Relaxed point defects in In2SnS (I-42d)

Each is one defect in a periodic cell, named by the atoms that it adds and removes. Nearby atoms may have rearranged, and its site needn't be the most stable one. Unless it was free, the lattice is the bulk crystal's, which may come from another functional.

One S vacancy (In24S11Sn12, charge +2), relaxed in r2SCAN:
47
Lattice="3.1175 -9.3526 -6.3921 3.1175 9.3526 -6.3921 9.3526 -3.1175 6.3921" pbc="T T T"
Sn 6.078 -3.154 -9.753
In 7.978 -1.669 -8.451
In 4.381 1.622 -8.393
In 4.712 -4.791 -7.965
S 6.279 -6.215 -6.393
Sn 3.152 -3.104 -6.399
Sn 9.215 -2.996 -6.373
Sn 3.13 3.081 -6.388
Sn 9.374 3.043 -6.337
In 4.821 -7.837 -4.904
In 13.862 -4.595 -4.912
In 10.948 -1.417 -4.929
In 4.794 4.692 -4.855
In 7.688 -4.677 -4.763
In 4.551 -1.834 -4.381
In 7.907 1.826 -4.34
S 12.292 -3.11 -3.388
S 6.324 -9.343 -3.338
Sn 3.209 -6.269 -3.282
Sn 9.359 -6.231 -3.174
S 12.485 3.075 -3.189
Sn 9.357 6.199 -3.202
Sn 9.377 -0.107 -3.065
Sn 3.117 0.103 -3.079
S 6.198 3.267 -3.082
S 6.217 -3.254 -3.029
In 10.932 -10.794 -1.695
In 7.794 -7.919 -1.606
In 10.903 -4.56 -1.583
In 1.55 -1.701 -1.607
In 10.911 1.684 -1.554
In 4.621 -4.702 -1.476
In 7.774 -1.745 -1.506
In 4.761 1.697 -1.522
In 7.766 4.708 -1.486
S 9.392 -9.353 -0.057
S 3.133 -3.121 -0.018
Sn 6.319 0.027 0.029
S 9.318 3.15 -0.025
S 9.378 -3.146 0.052
In 4.665 -1.593 1.532
In 10.813 -7.808 1.577
In 7.924 -4.713 1.626
In 10.812 -1.577 1.608
In 7.939 1.602 1.63
S 9.395 0.03 3.181
Sn 9.35 -3.098 6.305

One S vacancy (In24S11Sn12, charge -2), relaxed in r2SCAN:
47
Lattice="3.1175 -9.3526 -6.3921 3.1175 9.3526 -6.3921 9.3526 -3.1175 6.3921" pbc="T T T"
Sn 6.249 0.025 -12.709
Sn 6.312 -3.213 -9.666
Sn 6.133 3.157 -9.543
In 7.347 -1.068 -8.125
In 4.671 -4.674 -7.956
In 5.112 0.959 -8.043
Sn 9.122 -2.808 -6.567
Sn 3.355 2.794 -6.536
S 6.287 -6.148 -6.362
S 6.245 6.186 -6.373
Sn 3.391 -2.799 -6.252
Sn 9.086 2.828 -6.231
In 11.046 -1.507 -4.905
In 4.795 4.507 -4.852
In 4.763 -7.637 -4.783
In 13.918 -4.771 -4.81
In 7.762 -4.508 -4.781
In 5.22 -1.046 -4.788
In 7.305 1.069 -4.74
S 6.209 -9.293 -3.292
S 12.456 -3.132 -3.326
Sn 9.342 -6.171 -3.16
Sn 3.08 -0.106 -3.198
Sn 9.416 -0.007 -3.204
S 12.446 3.127 -3.174
Sn 9.293 6.25 -3.162
S 6.237 -3.102 -3.107
S 6.219 3.057 -3.136
In 10.956 -10.825 -1.614
In 7.71 -7.847 -1.594
In 4.716 -4.655 -1.57
In 10.991 -4.56 -1.574
In 7.884 -1.706 -1.579
In 11.027 1.543 -1.561
In 4.57 1.648 -1.596
In 7.655 4.64 -1.569
In 1.529 -1.684 -1.526
S 9.455 -9.243 -0.066
Sn 6.235 -0.008 -0.069
S 9.317 3.093 -0.048
S 9.283 -3.233 0.083
In 10.943 -7.619 1.564
In 7.71 -4.8 1.629
In 10.833 -1.591 1.597
In 4.566 -1.539 1.571
In 7.823 1.57 1.592
S 9.354 0.043 3.183

One Sn vacancy (In24S12Sn11, charge +4), relaxed in r2SCAN:
47
Lattice="3.1175 -9.3526 -6.3921 3.1175 9.3526 -6.3921 9.3526 -3.1175 6.3921" pbc="T T T"
Sn 6.455 -3.143 -9.55
Sn 6.065 3.1 -9.475
In 4.692 -4.691 -7.975
In 7.796 -1.35 -7.913
In 4.61 1.298 -7.927
S 6.237 -6.195 -6.438
Sn 9.311 -3.098 -6.375
Sn 3.133 -3.026 -6.416
S 12.514 -0.037 -6.355
S 6.261 6.169 -6.378
S 6.221 0.002 -6.332
Sn 9.393 3.085 -6.348
In 4.792 4.555 -4.854
In 7.635 -4.611 -4.764
In 11.017 -1.587 -4.803
In 7.706 1.537 -4.768
In 4.723 -1.51 -4.732
In 5.138 -7.352 -4.405
In 13.601 -5.153 -4.438
Sn 9.341 6.063 -3.262
S 6.261 -9.362 -3.2
Sn 9.313 -6.227 -3.22
S 12.438 -3.181 -3.237
S 6.169 -3.088 -3.179
Sn 9.369 -0.035 -3.212
Sn 3.091 0.224 -3.198
S 6.255 3.114 -3.218
In 10.449 -10.382 -2.093
In 1.966 -1.973 -1.934
In 7.833 -7.922 -1.562
In 4.74 -4.636 -1.587
In 10.823 -4.566 -1.584
In 7.787 -1.669 -1.626
In 10.947 1.615 -1.65
In 7.707 4.586 -1.568
In 4.759 1.712 -1.55
S 9.374 3.122 -0.113
S 9.333 -3.099 0.002
Sn 12.44 -0.055 -0.029
Sn 6.253 -0.017 -0.012
In 10.893 -7.805 1.495
In 7.866 1.647 1.502
In 8.013 -4.712 1.56
In 4.602 -1.581 1.572
In 10.681 -1.502 1.565
S 9.422 -6.291 3.188
S 9.337 0.138 3.172

One Sn vacancy (In24S12Sn11, charge -4), relaxed in r2SCAN:
47
Lattice="3.1175 -9.3526 -6.3921 3.1175 9.3526 -6.3921 9.3526 -3.1175 6.3921" pbc="T T T"
Sn 6.14 -2.781 -9.877
S 9.429 -0.103 -9.428
In 4.66 -4.536 -8.25
In 4.721 1.52 -8.069
In 7.783 -1.568 -7.983
S 6.168 -6.08 -6.651
Sn 9.333 -3.224 -6.358
Sn 3.238 3.168 -6.385
S 12.412 -0.137 -6.275
S 6.181 -0.034 -6.341
In 4.627 -8.241 -5.446
In 14.181 -4.108 -5.397
In 7.615 -4.802 -4.826
In 7.675 1.55 -4.822
In 4.816 4.845 -4.768
In 10.897 -1.603 -4.714
In 4.575 -1.549 -4.743
Sn 3.287 -6.48 -3.47
S 12.414 3.02 -3.31
Sn 9.347 -6.306 -3.184
S 6.173 -3.137 -3.228
S 6.219 3.148 -3.216
S 12.356 -3.034 -3.077
Sn 9.246 -0.025 -3.148
Sn 2.857 -0.15 -2.977
In 4.607 -4.699 -1.691
In 10.949 1.596 -1.651
In 4.56 1.671 -1.697
In 10.825 -4.52 -1.579
In 7.876 4.601 -1.642
In 7.846 -8.02 -1.521
In 7.648 -1.634 -1.537
In 11.505 -10.987 -1.022
In 1.19 -1.55 -0.963
S 9.462 3.126 -0.096
Sn 12.368 -6.286 -0.037
Sn 6.252 -6.243 -0.032
S 9.297 -3.061 0.02
Sn 6.139 0.111 0.046
S 3.343 -3.094 0.131
In 7.991 1.642 1.494
In 10.776 -7.929 1.638
In 10.927 -1.534 1.614
In 7.817 -4.685 1.67
In 4.792 -1.569 1.849
S 9.436 0.118 3.002
Sn 6.569 -3.001 3.508

One Sn vacancy (In24S12Sn11, charge +2), loosely relaxed in r2SCAN:
47
Lattice="3.1175 -9.3526 -6.3921 3.1175 9.3526 -6.3921 9.3526 -3.1175 6.3921" pbc="T T T"
Sn 6.397 -3.163 -9.559
Sn 6.061 3.109 -9.451
In 4.628 -4.664 -7.999
In 7.778 -1.423 -7.897
In 4.594 1.264 -7.947
S 6.232 -6.17 -6.451
Sn 9.385 -3.121 -6.361
Sn 3.136 3.089 -6.412
Sn 9.321 3.167 -6.355
S 6.175 6.285 -6.355
S 6.165 -0.057 -6.282
S 12.52 0.012 -6.326
In 7.632 -4.599 -4.758
In 11.187 -1.724 -4.752
In 7.749 1.454 -4.812
In 4.864 4.576 -4.799
In 4.566 -1.523 -4.578
In 5.162 -7.303 -4.397
S 12.705 -3.268 -3.364
Sn 9.34 -6.226 -3.251
Sn 9.396 -0.184 -3.285
Sn 9.335 6.089 -3.251
S 6.263 -9.328 -3.189
S 6.147 -3.102 -3.159
S 6.276 3.003 -3.224
S 12.451 3.123 -3.185
Sn 2.778 -0.032 -2.917
In 10.47 -10.393 -2.027
In 10.979 -4.544 -1.755
In 10.937 1.524 -1.751
In 7.811 -1.705 -1.59
In 4.64 1.612 -1.64
In 7.729 4.506 -1.59
In 7.827 -7.842 -1.534
In 4.599 -4.529 -1.541
In 1.039 -1.528 -1.19
S 9.44 3.05 -0.164
Sn 6.264 0.018 -0.052
Sn 12.448 -6.122 -0.014
S 9.403 -3.137 -0.035
In 11.408 4.325 1.022
In 8.009 -4.677 1.54
In 7.913 1.673 1.468
In 10.862 -7.699 1.612
In 4.614 -1.557 1.55
In 10.809 -1.563 1.607
S 9.316 0.123 3.173

One Sn vacancy (In24S12Sn11, charge -2), relaxed in r2SCAN:
47
Lattice="3.1175 -9.3526 -6.3921 3.1175 9.3526 -6.3921 9.3526 -3.1175 6.3921" pbc="T T T"
Sn 6.232 -2.933 -9.644
S 9.396 -0.048 -9.446
In 4.569 -4.597 -8.153
In 4.659 1.472 -8.028
In 7.834 -1.452 -7.92
S 6.152 -6.085 -6.595
S 12.425 -0.14 -6.351
Sn 3.194 3.201 -6.394
Sn 9.322 -3.22 -6.348
S 6.11 -0.051 -6.298
In 4.587 -7.911 -5.352
In 7.607 -4.766 -4.778
In 7.659 1.526 -4.839
In 10.99 -1.662 -4.741
In 4.542 -1.624 -4.692
In 4.832 4.785 -4.746
Sn 3.134 -6.382 -3.406
S 12.359 3.012 -3.377
Sn 9.338 -6.277 -3.153
S 6.143 -3.133 -3.188
Sn 9.235 -0.128 -3.24
S 6.238 3.126 -3.225
S 12.462 -3.092 -3.132
Sn 2.832 -0.06 -3.029
In 10.944 1.514 -1.809
In 4.569 -4.649 -1.669
In 10.871 -4.463 -1.656
In 4.593 1.679 -1.688
In 7.839 4.646 -1.68
In 7.8 -7.99 -1.531
In 7.679 -1.651 -1.519
In 11.492 -10.895 -1.13
In 1.548 -0.93 -0.641
S 9.432 3.061 -0.195
Sn 12.291 -6.252 -0.037
Sn 6.193 -6.225 -0.037
S 9.302 -3.082 0.017
Sn 6.144 0.092 0.043
S 3.243 -2.991 0.202
In 11.645 4.208 0.598
In 7.939 1.644 1.531
In 10.676 -7.881 1.583
In 7.797 -4.681 1.639
In 10.841 -1.493 1.57
In 4.778 -1.545 1.878
S 9.363 0.084 3.064
Sn 6.571 -3.001 3.495

One Sn vacancy (In24S12Sn11, charge +3, atomic moments summing to 0.5 μB), relaxed in r2SCAN:
47
Lattice="3.1175 -9.3526 -6.3921 3.1175 9.3526 -6.3921 9.3526 -3.1175 6.3921" pbc="T T T"
Sn 6.441 -3.079 -9.64
Sn 6.197 2.967 -9.641
S 9.424 -0.135 -9.442
In 4.633 -4.612 -8.105
In 4.671 1.352 -7.978
In 7.788 -1.427 -7.866
S 6.215 -6.043 -6.627
Sn 9.318 -3.138 -6.315
S 12.518 -0.052 -6.31
S 6.217 -0.005 -6.339
S 6.272 6.172 -6.345
In 4.78 4.549 -4.868
In 7.598 -4.639 -4.754
In 11.011 -1.593 -4.769
In 4.712 -1.522 -4.762
In 7.713 1.543 -4.791
In 13.661 -5.026 -4.549
In 5.667 -7.113 -4.169
Sn 9.282 -6.254 -3.187
S 12.433 -3.178 -3.214
S 6.146 -3.091 -3.173
Sn 9.331 -0.043 -3.2
Sn 3.08 0.193 -3.209
S 12.53 3.036 -3.21
S 6.23 3.103 -3.223
Sn 9.365 6.037 -3.225
In 10.475 -10.42 -2.028
In 1.977 -2.015 -1.936
In 4.634 -4.651 -1.633
In 10.795 -4.55 -1.579
In 7.713 -1.641 -1.605
In 10.931 1.592 -1.643
In 7.678 4.569 -1.568
In 7.831 -7.98 -1.506
In 4.671 1.765 -1.547
S 9.351 3.109 -0.102
Sn 6.244 -6.241 -0.004
Sn 12.454 -6.146 -0.044
S 9.285 -3.086 -0.003
Sn 12.444 -0.083 -0.045
Sn 6.167 0.02 -0.003
In 10.936 -7.827 1.537
In 7.831 1.651 1.503
In 7.996 -4.739 1.554
In 4.609 -1.586 1.648
In 10.676 -1.522 1.553
S 9.298 0.125 3.14

One Sn vacancy (In24S12Sn11, charge -3, atomic moments summing to 0.5 μB), relaxed in r2SCAN:
47
Lattice="3.1175 -9.3526 -6.3921 3.1175 9.3526 -6.3921 9.3526 -3.1175 6.3921" pbc="T T T"
Sn 6.178 -2.808 -9.79
S 9.428 -0.084 -9.403
In 4.592 -4.545 -8.238
In 4.706 1.508 -8.062
In 7.817 -1.508 -7.957
S 6.162 -6.046 -6.669
Sn 3.215 3.16 -6.39
Sn 9.329 -3.215 -6.343
S 6.174 -0.029 -6.327
S 12.409 -0.108 -6.247
In 14.406 -4.414 -5.58
In 4.552 -8.101 -5.526
In 7.611 -4.795 -4.811
In 7.675 1.552 -4.817
In 4.797 4.82 -4.779
In 4.597 -1.571 -4.743
In 10.947 -1.638 -4.703
Sn 3.269 -6.463 -3.452
S 12.418 3.044 -3.293
Sn 9.357 -6.295 -3.177
S 6.17 -3.138 -3.219
Sn 9.248 -0.057 -3.177
S 6.211 3.147 -3.227
S 12.411 -3.061 -3.09
Sn 2.886 -0.103 -3.016
In 4.61 -4.688 -1.685
In 10.96 1.574 -1.7
In 4.575 1.69 -1.671
In 10.86 -4.492 -1.609
In 7.852 4.602 -1.636
In 7.835 -8.006 -1.526
In 7.666 -1.644 -1.538
In 11.308 -11.084 -0.946
In 1.344 -1.385 -0.921
S 9.445 3.081 -0.143
Sn 12.339 -6.27 -0.025
Sn 6.244 -6.232 -0.027
S 9.309 -3.067 0.023
Sn 6.145 0.097 0.04
S 3.307 -3.086 0.158
In 7.982 1.623 1.515
In 10.883 -1.511 1.61
In 10.762 -7.894 1.673
In 7.848 -4.691 1.655
In 4.754 -1.537 1.85
S 9.402 0.094 3.035
Sn 6.531 -3.024 3.461

One Sn vacancy (In24S12Sn11, charge +1, atomic moments summing to 0.6 μB), relaxed in r2SCAN:
47
Lattice="3.1175 -9.3526 -6.3921 3.1175 9.3526 -6.3921 9.3526 -3.1175 6.3921" pbc="T T T"
Sn 6.316 -3.003 -9.615
Sn 6.166 2.898 -9.625
S 9.462 -0.154 -9.417
In 4.598 -4.586 -8.092
In 4.582 1.422 -7.875
In 7.759 -1.437 -7.841
S 6.196 -6.029 -6.619
S 6.222 6.263 -6.369
Sn 9.369 -3.146 -6.304
S 12.508 -0.083 -6.279
S 6.137 -0.007 -6.254
Sn 3.151 3.247 -6.325
In 7.591 -4.632 -4.757
In 7.752 1.522 -4.845
In 11.14 -1.757 -4.665
In 4.896 4.68 -4.671
In 4.567 -1.522 -4.649
In 5.7 -7.08 -4.076
Sn 9.303 -0.186 -3.304
S 12.455 2.993 -3.331
Sn 9.328 -6.213 -3.168
S 6.106 -3.105 -3.163
S 6.257 3.007 -3.206
Sn 9.378 6.022 -3.234
S 12.529 -3.162 -3.057
Sn 2.828 0.004 -3.003
In 10.444 -10.409 -2.028
In 10.894 1.472 -1.79
In 4.477 -4.601 -1.643
In 10.858 -4.459 -1.613
In 7.684 -1.645 -1.585
In 4.559 1.686 -1.582
In 7.702 4.515 -1.572
In 7.86 -7.972 -1.491
In 1.187 -1.711 -1.447
S 9.414 3.033 -0.205
Sn 6.201 -6.18 -0.08
Sn 12.401 -6.139 -0.036
S 9.33 -3.034 0.003
Sn 6.188 0.08 0.012
In 11.7 4.008 0.62
In 7.996 -4.731 1.49
In 7.895 1.711 1.505
In 10.943 -7.827 1.584
In 4.639 -1.597 1.615
In 10.804 -1.478 1.604
S 9.29 0.138 3.161

One Sn vacancy (In24S12Sn11, charge -1, atomic moments summing to 0.5 μB), relaxed in r2SCAN:
47
Lattice="3.1175 -9.3526 -6.3921 3.1175 9.3526 -6.3921 9.3526 -3.1175 6.3921" pbc="T T T"
Sn 6.336 -2.932 -9.563
S 9.366 -0.019 -9.468
In 4.566 -4.57 -8.157
In 4.661 1.471 -7.992
In 7.885 -1.389 -7.845
S 6.107 -6.082 -6.59
Sn 3.21 3.203 -6.358
Sn 9.321 -3.22 -6.293
S 12.453 -0.112 -6.322
S 6.146 -0.006 -6.274
In 4.276 -7.832 -5.548
In 7.556 -4.754 -4.754
In 7.696 1.551 -4.8
In 11.05 -1.695 -4.714
In 4.565 -1.579 -4.714
In 4.865 4.741 -4.702
Sn 3.173 -6.396 -3.309
Sn 9.303 -0.107 -3.251
S 12.415 3.058 -3.271
S 6.143 -3.096 -3.181
S 6.253 3.101 -3.176
Sn 9.316 -6.228 -3.139
S 12.481 -3.102 -3.087
Sn 2.88 -0.002 -3.037
In 10.915 1.529 -1.715
In 4.622 -4.64 -1.624
In 10.866 -4.458 -1.615
In 7.702 -1.623 -1.564
In 4.583 1.693 -1.582
In 7.829 4.642 -1.621
In 7.825 -7.996 -1.545
In 11.377 -10.831 -1.291
In 1.294 -1.656 -1.342
S 9.467 3.109 -0.144
Sn 6.25 -6.238 -0.012
Sn 12.311 -6.23 -0.017
S 9.312 -3.047 0.018
Sn 6.194 0.093 0.045
S 3.223 -3.065 0.11
In 11.736 4.163 0.696
In 7.918 1.711 1.544
In 10.769 -7.893 1.635
In 7.843 -4.648 1.624
In 10.823 -1.483 1.577
In 4.697 -1.483 1.819
S 9.345 0.117 3.081
Sn 6.484 -3.01 3.421

One In vacancy (In23S12Sn12, charge -3), relaxed in r2SCAN:
47
Lattice="3.1175 -9.3526 -6.3921 3.1175 9.3526 -6.3921 9.3526 -3.1175 6.3921" pbc="T T T"
Sn 6.15 -3.016 -9.692
S 9.303 -0.08 -9.471
In 4.649 -4.701 -8.074
In 4.782 1.535 -8.145
In 7.789 -1.552 -7.981
S 6.193 -6.162 -6.585
S 12.425 -0.076 -6.366
S 6.236 -0.024 -6.38
Sn 3.205 3.099 -6.434
Sn 9.315 -3.19 -6.337
Sn 3.552 -8.768 -5.898
In 14.049 -4.405 -4.982
In 7.62 -4.828 -4.861
In 4.71 -1.572 -4.826
In 10.947 -1.574 -4.768
In 7.71 1.567 -4.834
In 4.766 4.753 -4.801
Sn 3.423 -6.662 -3.636
S 6.213 -3.151 -3.266
Sn 9.301 -6.315 -3.176
S 12.41 -3.104 -3.181
Sn 9.302 0.001 -3.158
S 12.436 3.137 -3.19
S 6.226 3.151 -3.22
Sn 3.058 -0.099 -3.107
In 4.504 -4.688 -1.796
In 7.738 -8.026 -1.587
In 10.875 -4.612 -1.596
In 7.689 -1.661 -1.587
In 10.938 1.648 -1.599
In 4.606 1.714 -1.636
In 7.806 4.603 -1.603
In 11.07 -10.92 -1.418
In 1.403 -1.557 -1.29
Sn 6.196 -6.205 -0.108
Sn 12.379 -6.317 0.035
S 9.329 -3.104 -0.013
Sn 6.157 0.049 0.014
S 9.411 3.16 -0.02
S 3.207 -3.102 0.08
In 7.843 -4.706 1.574
In 10.89 -1.581 1.604
In 7.92 1.583 1.561
In 10.824 -7.951 1.769
In 4.58 -1.506 1.754
S 9.363 0.004 3.111
Sn 6.334 -3.086 3.268

One In vacancy (In23S12Sn12, charge -2, atomic moments summing to 0.5 μB), relaxed in r2SCAN:
47
Lattice="3.1175 -9.3526 -6.3921 3.1175 9.3526 -6.3921 9.3526 -3.1175 6.3921" pbc="T T T"
Sn 6.155 -3.004 -9.703
S 9.314 -0.103 -9.491
In 4.665 -4.718 -8.103
In 4.706 1.451 -8.056
In 7.801 -1.555 -7.989
S 6.16 -6.195 -6.588
S 6.219 -0.051 -6.369
Sn 3.181 3.128 -6.411
Sn 9.309 -3.198 -6.34
S 12.403 -0.072 -6.349
Sn 3.545 -8.685 -5.878
In 14.043 -4.366 -4.952
In 7.603 -4.847 -4.89
In 4.692 -1.613 -4.828
In 10.92 -1.577 -4.756
In 7.674 1.544 -4.81
In 4.777 4.761 -4.806
Sn 3.252 -6.691 -3.569
S 6.206 -3.169 -3.264
Sn 9.28 -6.32 -3.193
S 12.377 -3.118 -3.16
Sn 3.09 -0.023 -3.17
S 6.236 3.17 -3.23
Sn 9.3 0.011 -3.144
In 4.649 -4.798 -1.82
In 7.742 -8.05 -1.613
In 10.835 -4.619 -1.603
In 7.69 -1.669 -1.586
In 4.628 1.736 -1.637
In 10.944 1.671 -1.604
In 7.818 4.608 -1.597
In 11.062 -10.868 -1.42
In 1.566 -1.478 -1.29
Sn 6.245 -6.276 -0.037
Sn 12.381 -6.32 -0.013
S 3.216 -3.154 0.002
S 9.318 -3.11 -0.009
Sn 6.168 0.057 0
S 9.43 3.184 -0.015
In 7.92 1.607 1.548
In 7.876 -4.705 1.616
In 10.839 -1.555 1.577
In 10.806 -7.914 1.708
In 4.596 -1.522 1.716
S 9.345 0.02 3.109
S 9.386 -6.179 3.28
Sn 6.346 -3.078 3.275

One interstitial S atom (In24S13Sn12, charge -2), loosely relaxed in r2SCAN:
49
Lattice="3.1175 -9.3526 -6.3921 3.1175 9.3526 -6.3921 9.3526 -3.1175 6.3921" pbc="T T T"
Sn 6.183 -0.142 -12.582
Sn 6.039 -3.368 -9.641
S 9.313 0.026 -9.55
In 5.084 1.183 -8.387
In 7.638 -1.561 -8.129
In 4.584 -4.871 -7.787
Sn 3.629 3.077 -7.048
Sn 9.307 -3.046 -6.477
S 6.379 -6.237 -6.4
S 6.287 -0.041 -6.365
Sn 3.197 -3.03 -6.256
S 12.338 0.089 -6.21
In 4.682 4.652 -5.011
In 4.898 -7.813 -4.917
In 13.76 -4.871 -4.814
In 7.824 -4.696 -4.792
In 7.733 1.562 -4.766
In 10.886 -1.536 -4.741
In 4.8 -1.467 -4.639
Sn 3.279 -6.163 -3.42
S 12.457 -3.17 -3.258
S 6.223 3.181 -3.302
Sn 9.466 -6.337 -3.232
S 6.256 -3.16 -3.187
Sn 3.072 0.187 -3.211
Sn 9.287 -0.021 -3.075
S 12.214 -9.482 -2.429
In 7.726 4.735 -1.781
In 1.462 -1.521 -1.679
In 4.794 1.715 -1.664
In 7.756 -7.815 -1.588
In 10.953 -4.656 -1.589
In 4.644 -4.573 -1.558
In 7.711 -1.691 -1.528
In 10.736 1.548 -1.29
In 10.703 -10.937 -1.182
S 9.208 3.381 -0.258
S 9.421 -3.132 -0.085
S 3.108 -2.997 -0.066
Sn 6.251 0.087 0.049
Sn 6.251 -6.144 0.073
In 11.301 -1.567 1.005
S 10.339 0.762 1.186
In 4.538 -1.442 1.546
In 10.756 -7.679 1.642
In 7.934 -4.541 1.646
In 8.052 1.188 1.914
S 9.299 -6.155 3.165
Sn 6.228 -2.938 3.164

One interstitial Sn atom (In24S12Sn13, charge +2), relaxed in r2SCAN:
49
Lattice="3.1175 -9.3526 -6.3921 3.1175 9.3526 -6.3921 9.3526 -3.1175 6.3921" pbc="T T T"
S 9.308 -0.075 -9.685
Sn 6.396 -3.202 -9.561
Sn 6.308 2.921 -9.592
In 4.811 -4.905 -8.047
In 7.855 -1.461 -7.962
In 4.692 1.263 -7.958
Sn 9.363 3.036 -6.457
S 6.333 -6.315 -6.433
Sn 3.435 -3.111 -6.44
Sn 9.398 -3.122 -6.384
Sn 15.445 -3.033 -6.436
S 6.337 -0.023 -6.356
Sn 3.247 3.067 -6.437
Sn 13.492 -1.091 -5.152
In 4.861 -7.862 -4.929
In 7.656 -4.642 -4.871
In 7.797 1.497 -4.769
In 4.879 4.6 -4.804
In 14.017 -4.836 -4.741
In 4.857 -1.487 -4.742
In 10.928 -1.958 -4.398
Sn 9.338 -6.238 -3.366
S 6.191 -3.182 -3.206
Sn 3.119 0.021 -3.173
S 6.345 3.068 -3.202
S 12.422 3.088 -3.2
Sn 9.343 6.148 -3.228
Sn 9.327 -0.121 -3.105
S 12.506 -3.497 -2.962
In 10.958 -10.672 -1.979
In 7.708 -7.859 -1.856
In 1.471 -1.637 -1.66
In 4.626 -4.563 -1.551
In 7.748 -1.821 -1.557
In 10.938 1.539 -1.579
In 4.802 1.598 -1.62
In 10.831 -4.886 -1.469
In 7.831 4.528 -1.541
S 9.898 -8.733 -0.608
S 3.064 -3.09 -0.05
S 9.398 -3.217 -0.007
Sn 6.293 -0.069 0.019
S 9.444 3.073 -0.027
In 7.879 -4.706 1.521
In 10.902 -1.624 1.475
In 7.96 1.562 1.524
In 4.581 -1.613 1.567
In 11.107 -7.435 1.745
S 9.513 0.03 3.017

One interstitial Sn atom (In24S12Sn13, charge +4), relaxed in r2SCAN:
49
Lattice="3.1175 -9.3526 -6.3921 3.1175 9.3526 -6.3921 9.3526 -3.1175 6.3921" pbc="T T T"
Sn 6.284 -3.037 -9.702
In 4.705 1.9 -8.477
In 7.811 -1.315 -8.153
In 4.881 -4.668 -7.959
S 6.255 0.378 -6.831
Sn 9.21 -3.061 -6.504
S 6.385 -6.158 -6.396
S 6.293 6.16 -6.326
Sn 9.428 2.851 -6.155
Sn 3.878 -0.165 -6
In 14.01 -4.657 -4.975
In 10.975 -1.552 -5.007
In 4.89 -7.693 -4.89
In 4.748 4.595 -4.82
In 7.772 -4.573 -4.682
In 7.572 1.398 -4.699
In 4.031 -2.648 -3.824
Sn 3.341 -5.775 -3.514
S 12.579 -2.933 -3.507
S 6.291 -9.201 -3.245
Sn 9.275 -0.24 -3.239
S 6.242 3.122 -3.234
Sn 9.524 -6.149 -3.123
Sn 3.118 0.134 -3.138
S 12.378 3.031 -3.121
Sn 9.321 6.291 -3.124
S 6.316 -3.29 -2.844
In 11.015 -10.786 -1.668
In 10.974 -4.149 -1.749
In 7.859 -7.829 -1.612
In 1.617 -1.89 -1.606
In 10.725 1.52 -1.644
In 7.736 4.602 -1.597
In 4.866 1.719 -1.521
In 7.808 -1.704 -1.417
In 4.795 -4.786 -1.274
S 9.361 -9.402 -0.103
Sn 12.339 -6.267 -0.075
Sn 0.2 0.054 -0.125
S 9.377 3.152 -0.096
Sn 12.409 -0.149 -0.002
S 9.348 -3.167 0.144
Sn 6.305 0.036 0.134
In 10.495 -7.734 1.485
In 4.565 -1.529 1.637
In 8.004 1.681 1.602
In 7.804 -4.68 1.701
In 10.597 -1.511 1.736
S 9.395 0.173 3.278

One interstitial Sn atom (In24S12Sn13, charge -2), relaxed in r2SCAN:
49
Lattice="3.1175 -9.3526 -6.3921 3.1175 9.3526 -6.3921 9.3526 -3.1175 6.3921" pbc="T T T"
Sn 6.235 2.545 -10.099
Sn 6.24 -2.851 -9.851
S 9.359 -0.261 -9.08
In 4.634 -4.363 -8.185
In 4.622 1.465 -8.046
In 7.576 -1.565 -7.765
S 6.327 -5.73 -6.796
S 12.376 -0.06 -6.4
Sn 3.176 3.212 -6.379
Sn 9.335 -3.138 -6.326
S 6.019 -0.012 -6.236
S 7.015 5.547 -5.734
In 13.837 -4.389 -4.941
In 7.623 1.602 -4.858
In 7.657 -4.633 -4.773
In 5.893 -7.65 -4.695
In 10.903 -1.519 -4.74
In 4.893 4.748 -4.731
In 4.452 -1.506 -4.57
S 12.21 2.979 -3.498
S 6.134 -3.103 -3.265
Sn 9.163 -6.329 -3.16
Sn 9.193 0.015 -3.177
S 12.279 -3.11 -3.124
S 6.252 3.144 -3.128
Sn 2.862 0.094 -2.818
In 4.399 -4.721 -2.064
In 10.934 -10.579 -1.772
In 1.935 -3.138 -1.749
In 10.687 -4.58 -1.561
In 10.85 1.644 -1.646
In 4.663 1.84 -1.572
In 7.823 4.726 -1.646
In 7.606 -1.593 -1.545
In 7.705 -7.99 -1.435
Sn 5.982 -6.173 -0.239
Sn 2.021 -0.79 -0.134
Sn 12.325 -6.189 0.045
S 9.245 -3.021 -0.006
S 9.364 3.239 -0.039
Sn 6.105 0.098 0.107
Sn 12.234 -11.651 0.376
In 7.645 -4.641 1.448
In 7.852 1.733 1.516
In 10.755 -7.956 1.57
In 10.819 -1.493 1.649
In 4.375 -1.467 1.69
Sn 6.256 -2.943 3.149
S 9.356 0.267 3.091

One interstitial Sn atom (In24S12Sn13, charge +1, atomic moments summing to 0.6 μB), relaxed in r2SCAN:
49
Lattice="3.1175 -9.3526 -6.3921 3.1175 9.3526 -6.3921 9.3526 -3.1175 6.3921" pbc="T T T"
S 9.294 -0.075 -9.673
Sn 6.356 -3.185 -9.578
Sn 6.308 2.94 -9.58
In 4.779 -4.876 -8.033
In 7.85 -1.485 -7.964
In 4.7 1.264 -7.959
Sn 9.386 3 -6.477
Sn 3.246 3.075 -6.455
S 6.341 -6.287 -6.44
Sn 3.375 -3.142 -6.377
Sn 9.432 -3.094 -6.367
S 6.336 -0.033 -6.359
Sn 13.546 -1.077 -5.14
In 4.842 -7.847 -4.944
In 7.691 -4.632 -4.873
In 13.991 -4.813 -4.778
In 7.793 1.507 -4.765
In 4.861 4.606 -4.799
In 4.86 -1.504 -4.744
In 10.976 -1.843 -4.431
Sn 9.341 -6.235 -3.341
Sn 9.315 6.139 -3.272
S 6.222 -3.176 -3.205
Sn 3.118 -0.018 -3.168
S 6.329 3.078 -3.194
S 12.395 3.145 -3.177
Sn 9.296 -0.118 -3.097
S 12.494 -3.471 -2.963
In 7.76 -7.913 -1.832
In 4.666 -4.588 -1.572
In 1.502 -1.657 -1.589
In 10.94 1.546 -1.613
In 4.781 1.598 -1.631
In 10.856 -4.867 -1.468
In 7.733 -1.78 -1.526
In 7.836 4.54 -1.542
S 9.968 -8.796 -0.662
Sn 12.327 -12.4 -0.077
S 9.399 -3.203 -0.007
S 3.103 -3.136 -0.047
Sn 6.24 -0.062 0.049
S 9.425 3.053 -0.041
In 7.864 -4.705 1.495
In 10.934 -1.626 1.48
In 7.943 1.556 1.529
In 4.538 -1.611 1.592
In 11.036 -7.464 1.811
S 9.52 0.025 2.989
In 7.881 -1.399 4.365
